Relaxed structures from a DFT study of the etch step (*O)3Si(CH3) + HF(g) + NH3(g) → (*O)2SiF(CH3) + *OH + NH3(g) (HF breaking the Si-O back bond, with NH3 as the proton's relay) on amorphous SiO2 with 4.1 Si-CH3 per nm²

They can include metastable forms, forms that only their symmetry keeps from distorting, and reference structures, such as a clean host or a free molecule. Many lattices were held, and may come from another functional. Learned potentials proposed many of the starting structures, and made any amorphous part.

A slab (6 C, 1 F, 28 H, 1 N, 54 O and 29 Si atoms), relaxed in r2SCAN+rVV10 with the first 34 atoms held:
119
Lattice="12.0481 0 0 -0.1842 12.0409 0 0 0 25" pbc="T T F"
H 6.495 8.504 6
H 1.397 2.37 6.221
H 5.891 4.253 6.189
H 11.44 11.547 6.235
O 0.269 11.591 6.618
O 0.771 2.226 6.933
O 8.161 3.645 7.092
H 10.633 4.226 7.212
Si 6.606 3.958 7.436
Si 6.571 8.685 7.449
Si 0.771 0.764 7.654
O 7.192 10.182 7.744
H 2.94 4.14 7.884
Si 9.444 3.98 8.027
O 5.941 2.668 8.148
O 7.549 7.546 8.092
O 5.076 8.57 8.086
O 2.237 0.405 8.21
O 6.488 5.182 8.481
O 9.145 0.083 8.704
O 11.695 0.874 8.784
O 9.067 5.368 8.81
O 3.884 10.753 8.875
O 9.703 2.679 8.951
Si 7.654 6.183 8.968
Si 7.948 10.878 9.001
Si 3.326 0.06 9.347
Si 10.2 1.178 9.301
Si 4.285 9.267 9.312
O 8.806 9.659 9.647
O 2.968 8.441 9.835
O 6.863 11.426 10.101
O 5.329 9.28 10.562
O 2.308 11.819 10.685
Si 2.995 4.302 9.333
O 2.994 5.896 9.482
O 4.472 1.164 9.658
Si 5.362 2.516 9.673
O 4.363 3.742 9.996
O 1.772 3.626 10.161
O 7.319 6.45 10.528
Si 2.838 7.033 10.589
O 10.337 1.083 10.9
O 6.492 2.643 10.852
Si 9.218 9.478 11.205
O 1.4 6.819 11.312
O 10.702 10.033 11.427
O 11.696 3.271 11.576
O 4.13 7.036 11.588
Si 1.262 3.331 11.674
O 9.034 7.964 11.716
Si 7.103 11.45 11.715
O 9.017 3.139 11.83
Si 10.436 2.322 11.942
Si 4.97 8.41 11.916
O 7.939 0.833 12.023
Si 7.579 2.393 12.05
Si 7.695 7.082 11.967
Si 2.024 0.321 12.131
O 8.195 10.342 12.096
O 1.977 1.961 12.21
O 0.333 11.863 12.327
H 5.061 4.101 12.545
O 6.403 7.944 12.516
O 1.638 4.604 12.661
Si 11.473 10.601 12.727
Si 1.131 6.168 12.78
O 3.956 9.26 12.839
O 5.889 11.234 12.758
O 8.022 5.976 13.077
O 0.376 9.36 13.142
H 3.664 4.668 13.167
O 2.783 11.668 13.255
O 10.752 1.757 13.409
N 4.657 4.567 13.352
H 5.048 5.503 13.369
O 11.681 6.217 13.398
O 7.067 2.689 13.561
O 1.938 7.186 13.779
Si 3.378 10.313 13.939
O 10.442 11.166 13.856
H 10.373 4.313 14.201
H 8.891 3.445 14.328
Si 1.162 8.55 14.304
Si 6 11.19 14.429
Si 10.309 0.622 14.489
H 4.857 3.828 14.604
Si 8.538 5.844 14.638
O 8.733 0.88 14.747
H 7.078 9.048 14.725
H 8.31 10.302 14.707
C 9.449 4.248 14.779
Si 7.358 1.782 14.939
O 2.266 9.57 14.862
O 4.564 10.648 14.948
O 6.206 0.658 14.977
Si 11.298 6.658 14.97
O 9.706 6.967 14.972
C 7.306 10.064 15.053
O 0.033 8.056 15.342
F 4.989 3.353 15.492
H 6.641 7.105 15.533
H 6.327 5.366 15.636
H 0.305 0.702 15.84
H 9.696 3.988 15.808
H 11.979 4.397 15.794
C 7.097 6.134 15.752
C 11.282 0.811 16.034
H 7.292 10.079 16.147
C 11.959 5.418 16.175
H 0.937 5.702 16.426
H 11.12 1.794 16.485
H 7.352 3.71 16.526
C 7.451 2.631 16.568
H 10.999 0.051 16.767
H 7.404 6.148 16.802
H 8.39 2.374 17.067
H 11.385 5.424 17.106
H 6.617 2.26 17.166

A slab (6 C, 1 F, 28 H, 1 N, 54 O and 29 Si atoms), relaxed in r2SCAN+rVV10 with the first 34 atoms held:
119
Lattice="12.0481 0 0 -0.1842 12.0409 0 0 0 25" pbc="T T F"
H 6.495 8.504 6
H 1.397 2.37 6.221
H 5.891 4.253 6.189
H 11.44 11.547 6.235
O 0.269 11.591 6.618
O 0.771 2.226 6.933
O 8.161 3.645 7.092
H 10.633 4.226 7.212
Si 6.606 3.958 7.436
Si 6.571 8.685 7.449
Si 0.771 0.764 7.654
O 7.192 10.182 7.744
H 2.94 4.14 7.884
Si 9.444 3.98 8.027
O 5.941 2.668 8.148
O 7.549 7.546 8.092
O 5.076 8.57 8.086
O 2.237 0.405 8.21
O 6.488 5.182 8.481
O 9.145 0.083 8.704
O 11.695 0.874 8.784
O 9.067 5.368 8.81
O 3.884 10.753 8.875
O 9.703 2.679 8.951
Si 7.654 6.183 8.968
Si 7.948 10.878 9.001
Si 3.326 0.06 9.347
Si 10.2 1.178 9.301
Si 4.285 9.267 9.312
O 8.806 9.659 9.647
O 2.968 8.441 9.835
O 6.863 11.426 10.101
O 5.329 9.28 10.562
O 2.308 11.819 10.685
Si 3 4.303 9.334
O 3.023 5.897 9.479
O 4.471 1.165 9.658
Si 5.368 2.511 9.665
O 4.36 3.733 10.014
O 1.775 3.644 10.171
O 7.322 6.456 10.529
Si 2.847 7.031 10.586
O 6.513 2.667 10.81
O 10.392 1.11 10.896
Si 9.215 9.498 11.211
O 1.407 6.796 11.302
O 10.688 10.076 11.445
O 11.733 3.297 11.635
O 4.135 7.026 11.601
Si 1.293 3.339 11.692
O 9.042 7.977 11.718
Si 7.116 11.486 11.716
O 9.053 3.178 11.772
O 7.996 0.864 11.922
Si 4.977 8.415 11.918
Si 10.454 2.343 11.95
Si 7.625 2.416 11.994
Si 7.705 7.095 11.966
Si 2.029 0.318 12.139
O 8.17 10.34 12.096
O 2.018 1.968 12.212
H 4.995 3.951 12.391
O 0.336 11.887 12.372
O 6.405 7.944 12.52
O 1.732 4.612 12.678
Si 1.164 6.171 12.786
O 3.964 9.269 12.829
Si 11.412 10.665 12.771
O 5.91 11.331 12.775
O 8.013 5.985 13.077
O 0.289 9.407 13.224
O 2.806 11.674 13.249
H 3.673 4.416 13.282
N 4.697 4.387 13.265
H 5.047 5.344 13.263
O 10.701 1.787 13.428
O 7.043 2.766 13.442
O 11.727 6.171 13.425
O 1.948 7.236 13.748
O 10.334 11.242 13.839
Si 3.402 10.321 13.941
H 5.103 3.83 14.1
H 10.37 4.304 14.16
H 8.901 3.42 14.335
Si 1.149 8.578 14.314
Si 10.081 0.69 14.48
Si 6.008 11.29 14.453
O 8.51 0.986 14.617
Si 8.559 5.839 14.629
H 8.31 10.343 14.676
C 9.457 4.242 14.755
H 7.033 9.145 14.867
O 2.274 9.585 14.851
O 4.595 10.636 14.939
O 6.064 0.742 15.011
Si 7.074 2.02 14.982
Si 11.32 6.63 14.988
O 9.733 6.96 14.951
C 7.321 10.175 15.092
F 5.653 3.124 15.277
O 0.074 8.012 15.374
H 6.627 7.065 15.52
H 6.412 5.31 15.718
H 9.726 3.993 15.78
H -0.051 4.373 15.82
C 7.136 6.128 15.769
H 0.011 0.61 15.931
C 10.995 0.825 16.075
C 11.928 5.386 16.217
H 7.368 10.28 16.181
H 10.909 1.826 16.505
H 0.876 5.697 16.545
C 7.667 2.56 16.672
H 10.608 0.112 16.809
H 7.619 3.636 16.835
H 7.476 6.205 16.805
H 8.657 2.192 16.935
H 11.293 5.357 17.107
H 6.94 2.116 17.362

A slab (6 C, 1 F, 28 H, 1 N, 54 O and 29 Si atoms), relaxed in r2SCAN+rVV10 with the first 34 atoms held:
119
Lattice="12.0481 0 0 -0.1842 12.0409 0 0 0 25" pbc="T T F"
H 6.495 8.504 6
H 1.397 2.37 6.221
H 5.891 4.253 6.189
H 11.44 11.547 6.235
O 0.269 11.591 6.618
O 0.771 2.226 6.933
O 8.161 3.645 7.092
H 10.633 4.226 7.212
Si 6.606 3.958 7.436
Si 6.571 8.685 7.449
Si 0.771 0.764 7.654
O 7.192 10.182 7.744
H 2.94 4.14 7.884
Si 9.444 3.98 8.027
O 5.941 2.668 8.148
O 7.549 7.546 8.092
O 5.076 8.57 8.086
O 2.237 0.405 8.21
O 6.488 5.182 8.481
O 9.145 0.083 8.704
O 11.695 0.874 8.784
O 9.067 5.368 8.81
O 3.884 10.753 8.875
O 9.703 2.679 8.951
Si 7.654 6.183 8.968
Si 7.948 10.878 9.001
Si 3.326 0.06 9.347
Si 10.2 1.178 9.301
Si 4.285 9.267 9.312
O 8.806 9.659 9.647
O 2.968 8.441 9.835
O 6.863 11.426 10.101
O 5.329 9.28 10.562
O 2.308 11.819 10.685
Si 3.001 4.298 9.333
O 3.012 5.894 9.476
O 4.467 1.171 9.658
Si 5.367 2.516 9.666
O 4.368 3.744 10.011
O 1.782 3.63 10.169
O 7.321 6.453 10.532
Si 2.843 7.029 10.582
O 6.536 2.663 10.783
O 10.39 1.112 10.897
Si 9.218 9.498 11.21
O 1.413 6.8 11.311
O 10.69 10.074 11.446
O 11.74 3.297 11.633
O 4.148 7.015 11.586
Si 1.303 3.336 11.694
O 9.047 7.975 11.716
Si 7.115 11.483 11.717
O 9.055 3.174 11.79
O 7.992 0.862 11.925
Si 4.983 8.412 11.916
Si 10.462 2.344 11.953
Si 7.623 2.411 11.983
Si 7.712 7.094 11.965
Si 2.033 0.313 12.141
O 8.168 10.335 12.094
O 2.02 1.962 12.218
H 4.914 5.172 12.435
O 0.341 11.877 12.38
O 6.41 7.94 12.519
O 1.75 4.607 12.671
Si 1.18 6.159 12.793
O 3.965 9.255 12.83
Si 11.408 10.663 12.777
O 5.912 11.324 12.778
O 8.019 5.982 13.078
O 0.274 9.4 13.241
O 2.815 11.668 13.246
H 5.71 3.87 13.29
H 4.027 4.083 13.334
N 4.919 4.574 13.267
O 10.716 1.789 13.429
O 6.991 2.782 13.419
O 11.743 6.153 13.437
O 1.957 7.233 13.752
O 10.321 11.248 13.831
Si 3.408 10.315 13.94
H 5.026 5.146 14.104
H 10.357 4.285 14.171
Si 1.15 8.571 14.318
H 8.886 3.407 14.353
Si 10.064 0.698 14.471
Si 6.011 11.301 14.458
O 8.495 1.016 14.577
Si 8.564 5.838 14.631
H 8.306 10.331 14.644
C 9.443 4.232 14.766
O 2.276 9.583 14.849
O 4.603 10.629 14.937
O 6.05 0.753 15.008
Si 7.045 2.048 15.021
Si 11.332 6.616 14.996
O 9.745 6.948 14.954
H 7.023 9.168 14.978
C 7.335 10.207 15.114
F 5.746 3.144 15.336
H 6.546 6.995 15.445
O 0.085 7.997 15.385
H 9.71 3.989 15.793
H 11.96 4.351 15.849
H 6.485 5.247 15.808
C 7.133 6.128 15.765
H 12.033 0.566 15.923
C 10.978 0.816 16.069
C 11.933 5.372 16.228
H 7.436 10.387 16.189
H 10.927 1.823 16.492
H 0.899 5.657 16.524
C 7.727 2.481 16.716
H 10.571 0.121 16.81
H 7.477 6.325 16.784
H 8.714 2.08 16.938
H 7.709 3.55 16.933
H 11.321 5.382 17.135
H 7.008 2.025 17.407

A slab (6 C, 1 F, 28 H, 1 N, 54 O and 29 Si atoms), relaxed in r2SCAN+rVV10 with the first 34 atoms held:
119
Lattice="12.0481 0 0 -0.1842 12.0409 0 0 0 25" pbc="T T F"
H 6.495 8.504 6
H 1.397 2.37 6.221
H 5.891 4.253 6.189
H 11.44 11.547 6.235
O 0.269 11.591 6.618
O 0.771 2.226 6.933
O 8.161 3.645 7.092
H 10.633 4.226 7.212
Si 6.606 3.958 7.436
Si 6.571 8.685 7.449
Si 0.771 0.764 7.654
O 7.192 10.182 7.744
H 2.94 4.14 7.884
Si 9.444 3.98 8.027
O 5.941 2.668 8.148
O 7.549 7.546 8.092
O 5.076 8.57 8.086
O 2.237 0.405 8.21
O 6.488 5.182 8.481
O 9.145 0.083 8.704
O 11.695 0.874 8.784
O 9.067 5.368 8.81
O 3.884 10.753 8.875
O 9.703 2.679 8.951
Si 7.654 6.183 8.968
Si 7.948 10.878 9.001
Si 3.326 0.06 9.347
Si 10.2 1.178 9.301
Si 4.285 9.267 9.312
O 8.806 9.659 9.647
O 2.968 8.441 9.835
O 6.863 11.426 10.101
O 5.329 9.28 10.562
O 2.308 11.819 10.685
Si 2.932 4.267 9.351
O 2.948 5.865 9.506
Si 5.343 2.522 9.644
O 4.474 1.153 9.658
O 4.298 3.702 10.008
O 1.69 3.592 10.185
O 7.37 6.462 10.534
O 6.591 2.678 10.641
Si 2.837 7.03 10.588
O 10.264 1.018 10.899
Si 9.281 9.539 11.198
O 1.427 6.812 11.357
O 10.832 9.912 11.393
O 4.14 7.043 11.577
Si 1.245 3.26 11.721
Si 7.163 11.549 11.718
O 11.694 3.055 11.801
O 9.005 8.064 11.776
O 9.024 3.12 11.878
Si 4.998 8.408 11.915
Si 10.34 2.171 12.039
Si 7.476 2.571 12.006
Si 7.729 7.09 11.977
Si 2.061 0.298 12.141
O 8.422 10.598 12.054
O 7.721 0.985 12.173
O 2.048 1.931 12.248
O 0.363 11.836 12.322
O 6.415 7.918 12.504
O 1.646 4.547 12.671
Si 11.648 10.456 12.674
H 4.565 5.438 12.798
Si 1.181 6.115 12.804
O 6.023 11.099 12.786
O 4.042 9.246 12.909
O 0.671 9.286 13.007
O 8.087 5.994 13.081
O 6.754 3.202 13.264
H 5.916 3.794 13.295
O 2.816 11.641 13.264
O 11.722 6.187 13.394
O 10.411 1.449 13.473
H 3.787 4.208 13.53
N 4.66 4.725 13.518
O 2.023 7.085 13.834
O 10.707 10.873 13.931
Si 3.47 10.331 13.977
H 10.278 4.015 14.195
Si 1.298 8.501 14.283
H 4.727 5.215 14.405
Si 6.198 10.992 14.429
H 8.69 3.299 14.536
H 6.923 8.653 14.529
Si 10.752 0.333 14.603
Si 8.576 5.732 14.628
H 8.303 9.737 14.709
C 9.38 4.09 14.812
H 1.089 0.963 14.877
O 2.387 9.524 14.901
O 4.659 10.807 14.946
Si 11.34 6.651 14.95
O 9.739 6.862 15.001
C 7.252 9.588 14.975
O 6.948 0.322 15.086
O 0.067 8.081 15.248
C 0.228 0.796 15.528
H 6.457 6.714 15.52
O 9.527 0.278 15.663
H 6.593 4.961 15.8
C 7.144 5.907 15.788
H 9.66 3.934 15.857
H 11.894 4.406 15.867
H 0.052 1.717 16.091
H 7.184 9.48 16.061
H 0.496 0.014 16.244
Si 8.056 0.608 16.237
C -0.019 5.444 16.17
H 1.054 5.63 16.284
F 7.947 2.158 16.578
H 7.499 6.092 16.806
H 11.568 5.575 17.153
H 7.911 10.712 17.768
C 7.58 11.75 17.816
H 6.521 11.764 18.086
H 8.321 0.197 18.621

A slab (6 C, 1 F, 28 H, 1 N, 54 O and 29 Si atoms), relaxed in r2SCAN+rVV10 with the first 34 atoms held:
119
Lattice="12.0481 0 0 -0.1842 12.0409 0 0 0 25" pbc="T T F"
H 6.495 8.504 6
H 1.397 2.37 6.221
H 5.891 4.253 6.189
H 11.44 11.547 6.235
O 0.269 11.591 6.618
O 0.771 2.226 6.933
O 8.161 3.645 7.092
H 10.633 4.226 7.212
Si 6.606 3.958 7.436
Si 6.571 8.685 7.449
Si 0.771 0.764 7.654
O 7.192 10.182 7.744
H 2.94 4.14 7.884
Si 9.444 3.98 8.027
O 5.941 2.668 8.148
O 7.549 7.546 8.092
O 5.076 8.57 8.086
O 2.237 0.405 8.21
O 6.488 5.182 8.481
O 9.145 0.083 8.704
O 11.695 0.874 8.784
O 9.067 5.368 8.81
O 3.884 10.753 8.875
O 9.703 2.679 8.951
Si 7.654 6.183 8.968
Si 7.948 10.878 9.001
Si 3.326 0.06 9.347
Si 10.2 1.178 9.301
Si 4.285 9.267 9.312
O 8.806 9.659 9.647
O 2.968 8.441 9.835
O 6.863 11.426 10.101
O 5.329 9.28 10.562
O 2.308 11.819 10.685
Si 2.997 4.303 9.332
O 3.002 5.897 9.48
O 4.471 1.163 9.657
Si 5.357 2.516 9.665
O 4.363 3.74 9.996
O 1.771 3.625 10.153
O 7.33 6.447 10.532
Si 2.839 7.032 10.588
O 6.512 2.621 10.814
O 10.332 1.084 10.902
Si 9.221 9.482 11.207
O 1.406 6.815 11.313
O 10.694 10.057 11.443
O 11.703 3.271 11.572
O 4.136 7.031 11.589
Si 1.271 3.342 11.671
O 9.041 7.968 11.716
Si 7.102 11.447 11.713
O 9.016 3.141 11.811
Si 10.438 2.331 11.935
Si 4.975 8.41 11.92
Si 7.579 2.396 12.017
Si 7.701 7.085 11.972
Si 2.024 0.324 12.131
O 7.929 0.831 12.064
O 8.192 10.341 12.096
O 1.986 1.966 12.204
O 0.332 11.875 12.351
O 6.412 7.955 12.513
O 1.662 4.604 12.652
O 5.877 11.217 12.739
Si 1.159 6.165 12.79
O 3.957 9.26 12.838
Si 11.449 10.628 12.754
H 4.489 5.38 12.966
H 4.055 3.813 13.131
O 8.033 5.994 13.098
O 0.33 9.381 13.194
O 2.794 11.676 13.248
O 10.732 1.786 13.413
O 11.714 6.202 13.42
O 7.044 2.728 13.52
H 5.586 4.26 13.471
N 4.615 4.552 13.542
O 1.952 7.218 13.762
Si 3.379 10.316 13.935
O 10.403 11.217 13.863
H 10.369 4.323 14.185
H 8.889 3.458 14.313
Si 1.162 8.557 14.318
Si 5.994 11.195 14.406
Si 10.308 0.673 14.517
Si 8.559 5.864 14.658
H 7.113 9.087 14.727
H 8.322 10.362 14.71
O 8.744 0.994 14.848
C 9.451 4.253 14.772
O 6.194 0.683 14.905
Si 7.328 1.825 14.903
O 2.264 9.589 14.859
O 4.568 10.657 14.943
H 4.198 4.697 15.012
Si 11.337 6.637 14.995
O 9.748 6.961 14.989
C 7.321 10.108 15.052
O 0.066 8.035 15.376
H 6.298 5.517 15.651
H 6.79 7.205 15.675
H 0.336 0.694 15.815
H 9.719 3.971 15.791
H 11.955 4.361 15.83
C 7.152 6.18 15.803
C 11.322 0.834 16.037
F 3.974 4.737 15.982
H 7.298 10.128 16.146
C -0.041 5.39 16.183
C 7.057 2.786 16.439
H 6.059 3.237 16.413
H 1.015 5.627 16.355
H 11.198 1.818 16.497
H 7.781 3.564 16.661
H 11.036 0.078 16.774
H 7.469 6.079 16.845
H 11.501 5.449 17.151
H 7.064 2.066 17.264

A slab (6 C, 1 F, 28 H, 1 N, 54 O and 29 Si atoms), relaxed in r2SCAN+rVV10 with the first 34 atoms held:
119
Lattice="12.0481 0 0 -0.1842 12.0409 0 0 0 25" pbc="T T F"
H 6.495 8.504 6
H 1.397 2.37 6.221
H 5.891 4.253 6.189
H 11.44 11.547 6.235
O 0.269 11.591 6.618
O 0.771 2.226 6.933
O 8.161 3.645 7.092
H 10.633 4.226 7.212
Si 6.606 3.958 7.436
Si 6.571 8.685 7.449
Si 0.771 0.764 7.654
O 7.192 10.182 7.744
H 2.94 4.14 7.884
Si 9.444 3.98 8.027
O 5.941 2.668 8.148
O 7.549 7.546 8.092
O 5.076 8.57 8.086
O 2.237 0.405 8.21
O 6.488 5.182 8.481
O 9.145 0.083 8.704
O 11.695 0.874 8.784
O 9.067 5.368 8.81
O 3.884 10.753 8.875
O 9.703 2.679 8.951
Si 7.654 6.183 8.968
Si 7.948 10.878 9.001
Si 3.326 0.06 9.347
Si 10.2 1.178 9.301
Si 4.285 9.267 9.312
O 8.806 9.659 9.647
O 2.968 8.441 9.835
O 6.863 11.426 10.101
O 5.329 9.28 10.562
O 2.308 11.819 10.685
Si 2.996 4.304 9.331
O 2.999 5.898 9.48
O 4.47 1.163 9.657
Si 5.355 2.517 9.665
O 4.362 3.742 9.995
O 1.771 3.624 10.152
O 7.333 6.446 10.533
Si 2.837 7.032 10.59
O 6.511 2.622 10.814
O 10.331 1.086 10.902
Si 9.223 9.485 11.206
O 1.404 6.811 11.316
O 10.696 10.061 11.442
O 11.704 3.274 11.57
O 4.137 7.03 11.587
Si 1.272 3.344 11.672
O 9.045 7.971 11.715
Si 7.103 11.45 11.713
O 9.015 3.144 11.812
Si 10.438 2.335 11.933
Si 4.976 8.407 11.919
Si 7.577 2.399 12.018
Si 7.706 7.086 11.972
Si 2.026 0.326 12.131
O 7.928 0.833 12.066
O 8.194 10.344 12.095
O 1.986 1.967 12.203
O 0.335 11.875 12.356
O 6.414 7.952 12.511
O 1.665 4.604 12.652
O 5.879 11.219 12.739
Si 1.164 6.165 12.798
O 3.961 9.26 12.839
Si 11.449 10.629 12.756
H 4.513 5.331 12.884
O 8.045 6 13.099
H 4.055 3.79 13.183
O 0.323 9.381 13.202
O 2.8 11.679 13.246
O 10.731 1.791 13.411
O 11.722 6.194 13.439
O 7.042 2.729 13.522
H 5.558 4.272 13.585
N 4.587 4.57 13.556
O 1.955 7.23 13.755
Si 3.382 10.317 13.933
O 10.399 11.221 13.86
H 10.376 4.314 14.206
H 8.885 3.464 14.307
Si 1.164 8.56 14.321
Si 5.997 11.193 14.404
Si 10.314 0.677 14.516
Si 8.568 5.867 14.659
H 7.126 9.086 14.709
H 8.326 10.368 14.714
C 9.448 4.25 14.779
O 6.201 0.68 14.909
O 8.751 1.001 14.856
Si 7.333 1.823 14.9
H 3.958 4.934 14.925
O 2.264 9.598 14.858
O 4.57 10.658 14.943
Si 11.349 6.635 15.013
O 9.757 6.958 15.004
C 7.325 10.105 15.047
O 0.076 8.037 15.385
H 6.289 5.531 15.609
H 6.796 7.212 15.671
H 0.349 0.671 15.796
H 9.698 3.964 15.8
F 3.542 5.131 15.805
C 7.147 6.183 15.791
H 11.885 4.363 15.922
C 11.34 0.832 16.028
H 7.295 10.113 16.141
C -0.02 5.404 16.208
H 1.061 5.578 16.276
C 7.049 2.786 16.435
H 6.044 3.22 16.404
H 11.239 1.821 16.482
H 7.757 3.579 16.656
H 11.048 0.085 16.772
H 7.443 6.062 16.837
H 11.611 5.554 17.208
H 7.062 2.072 17.265

A slab (6 C, 1 F, 28 H, 1 N, 54 O and 29 Si atoms), relaxed in r2SCAN+rVV10 with the first 34 atoms held:
119
Lattice="12.0481 0 0 -0.1842 12.0409 0 0 0 25" pbc="T T F"
H 6.495 8.504 6
H 1.397 2.37 6.221
H 5.891 4.253 6.189
H 11.44 11.547 6.235
O 0.269 11.591 6.618
O 0.771 2.226 6.933
O 8.161 3.645 7.092
H 10.633 4.226 7.212
Si 6.606 3.958 7.436
Si 6.571 8.685 7.449
Si 0.771 0.764 7.654
O 7.192 10.182 7.744
H 2.94 4.14 7.884
Si 9.444 3.98 8.027
O 5.941 2.668 8.148
O 7.549 7.546 8.092
O 5.076 8.57 8.086
O 2.237 0.405 8.21
O 6.488 5.182 8.481
O 9.145 0.083 8.704
O 11.695 0.874 8.784
O 9.067 5.368 8.81
O 3.884 10.753 8.875
O 9.703 2.679 8.951
Si 7.654 6.183 8.968
Si 7.948 10.878 9.001
Si 3.326 0.06 9.347
Si 10.2 1.178 9.301
Si 4.285 9.267 9.312
O 8.806 9.659 9.647
O 2.968 8.441 9.835
O 6.863 11.426 10.101
O 5.329 9.28 10.562
O 2.308 11.819 10.685
Si 2.992 4.299 9.336
O 2.989 5.893 9.49
O 4.473 1.163 9.656
Si 5.363 2.514 9.67
O 4.363 3.74 10
O 1.774 3.615 10.16
O 7.32 6.45 10.527
Si 2.831 7.035 10.592
O 6.505 2.632 10.834
O 10.341 1.087 10.9
Si 9.221 9.48 11.205
O 1.399 6.823 11.325
O 10.701 10.041 11.434
O 11.706 3.275 11.587
O 4.127 7.041 11.588
Si 1.275 3.334 11.683
O 9.039 7.964 11.714
Si 7.102 11.445 11.715
O 9.019 3.136 11.827
Si 10.443 2.327 11.943
Si 4.972 8.412 11.917
O 7.938 0.827 12.037
Si 7.58 2.388 12.039
Si 7.697 7.087 11.963
Si 2.029 0.319 12.135
O 8.193 10.337 12.096
O 1.981 1.956 12.209
O 0.34 11.857 12.344
H 4.646 4.12 12.416
O 6.408 7.949 12.513
O 1.671 4.603 12.655
Si 11.463 10.606 12.743
Si 1.155 6.155 12.795
O 3.956 9.258 12.841
O 5.886 11.222 12.753
O 8.023 5.976 13.073
H 5.864 4.876 13.186
H 4.365 5.521 13.186
O 0.349 9.355 13.169
N 4.875 4.647 13.255
O 2.794 11.668 13.253
O 10.748 1.765 13.413
O 11.711 6.189 13.433
O 7.056 2.698 13.544
O 1.953 7.194 13.782
Si 3.381 10.312 13.941
O 10.425 11.183 13.861
H 10.376 4.306 14.239
H 8.877 3.465 14.301
Si 1.164 8.547 14.313
Si 6 11.187 14.423
Si 10.306 0.64 14.502
H 4.707 3.864 14.528
Si 8.545 5.858 14.636
H 7.127 9.066 14.683
H 8.324 10.35 14.749
O 8.734 0.924 14.779
C 9.432 4.25 14.786
Si 7.339 1.796 14.925
O 2.264 9.576 14.862
O 4.571 10.635 14.949
O 6.202 0.659 14.956
Si 11.308 6.647 14.993
O 9.718 6.975 14.96
C 7.316 10.076 15.053
F 4.695 3.367 15.4
O 0.054 8.038 15.365
H 6.692 7.172 15.537
H 6.287 5.453 15.582
C 7.096 6.174 15.734
H 9.644 3.967 15.817
H -0.053 4.399 15.842
H 0.305 0.701 15.852
C 11.282 0.815 16.046
H 7.266 10.053 16.146
C 11.913 5.413 16.234
H 7.277 3.778 16.443
H 11.126 1.796 16.503
C 7.315 2.697 16.528
H 0.859 5.725 16.567
H 10.994 0.052 16.774
H 7.38 6.142 16.79
H 6.412 2.386 17.056
H 8.191 2.419 17.121
H 11.269 5.385 17.118

A slab (6 C, 1 F, 28 H, 1 N, 54 O and 29 Si atoms), relaxed in r2SCAN+rVV10 with the first 34 atoms held:
119
Lattice="12.0481 0 0 -0.1842 12.0409 0 0 0 25" pbc="T T F"
H 6.495 8.504 6
H 1.397 2.37 6.221
H 5.891 4.253 6.189
H 11.44 11.547 6.235
O 0.269 11.591 6.618
O 0.771 2.226 6.933
O 8.161 3.645 7.092
H 10.633 4.226 7.212
Si 6.606 3.958 7.436
Si 6.571 8.685 7.449
Si 0.771 0.764 7.654
O 7.192 10.182 7.744
H 2.94 4.14 7.884
Si 9.444 3.98 8.027
O 5.941 2.668 8.148
O 7.549 7.546 8.092
O 5.076 8.57 8.086
O 2.237 0.405 8.21
O 6.488 5.182 8.481
O 9.145 0.083 8.704
O 11.695 0.874 8.784
O 9.067 5.368 8.81
O 3.884 10.753 8.875
O 9.703 2.679 8.951
Si 7.654 6.183 8.968
Si 7.948 10.878 9.001
Si 3.326 0.06 9.347
Si 10.2 1.178 9.301
Si 4.285 9.267 9.312
O 8.806 9.659 9.647
O 2.968 8.441 9.835
O 6.863 11.426 10.101
O 5.329 9.28 10.562
O 2.308 11.819 10.685
Si 2.997 4.302 9.332
O 2.998 5.896 9.481
O 4.47 1.164 9.658
Si 5.357 2.516 9.665
O 4.364 3.741 9.996
O 1.773 3.621 10.153
O 7.329 6.447 10.532
Si 2.839 7.031 10.589
O 6.513 2.62 10.812
O 10.335 1.084 10.902
Si 9.221 9.482 11.206
O 1.407 6.812 11.318
O 10.695 10.056 11.444
O 11.706 3.271 11.574
O 4.138 7.03 11.587
Si 1.273 3.339 11.673
O 9.042 7.968 11.715
Si 7.102 11.448 11.713
O 9.017 3.141 11.812
Si 10.44 2.331 11.936
Si 4.976 8.409 11.919
Si 7.58 2.395 12.016
Si 7.702 7.085 11.972
Si 2.026 0.321 12.132
O 7.931 0.83 12.062
O 8.192 10.34 12.096
O 1.986 1.963 12.207
O 0.335 11.869 12.357
O 6.413 7.954 12.513
O 1.668 4.6 12.653
O 5.878 11.22 12.74
Si 1.165 6.16 12.796
O 3.958 9.259 12.837
Si 11.449 10.623 12.757
H 4.508 5.387 12.958
H 4.05 3.828 13.134
O 8.034 5.995 13.098
O 0.325 9.373 13.199
O 2.798 11.674 13.248
O 10.733 1.785 13.413
O 11.723 6.19 13.435
O 7.041 2.726 13.517
H 5.59 4.252 13.465
N 4.624 4.56 13.538
O 1.957 7.217 13.764
Si 3.382 10.314 13.935
O 10.401 11.215 13.863
H 10.372 4.318 14.19
H 8.882 3.467 14.306
Si 1.165 8.554 14.32
Si 5.996 11.196 14.407
Si 10.306 0.671 14.517
Si 8.563 5.868 14.657
H 7.12 9.089 14.718
H 8.325 10.368 14.717
O 8.742 0.995 14.846
C 9.45 4.254 14.772
O 6.193 0.683 14.909
Si 7.326 1.826 14.902
O 2.265 9.59 14.859
O 4.571 10.653 14.943
H 4.22 4.713 15.007
Si 11.34 6.635 15.005
O 9.752 6.966 14.985
C 7.323 10.109 15.052
O 0.075 8.031 15.383
H 6.306 5.526 15.66
H 6.8 7.213 15.668
H 0.334 0.709 15.808
H 9.708 3.967 15.791
C 7.16 6.189 15.804
H 11.918 4.363 15.88
C 11.319 0.828 16.038
F 4.005 4.752 15.981
H 7.294 10.121 16.146
C -0.061 5.397 16.214
C 7.054 2.792 16.434
H 6.057 3.245 16.401
H 0.998 5.619 16.385
H 11.18 1.801 16.515
H 7.778 3.571 16.655
H 11.05 0.054 16.762
H 7.481 6.097 16.846
H 11.479 5.484 17.179
H 7.055 2.077 17.263
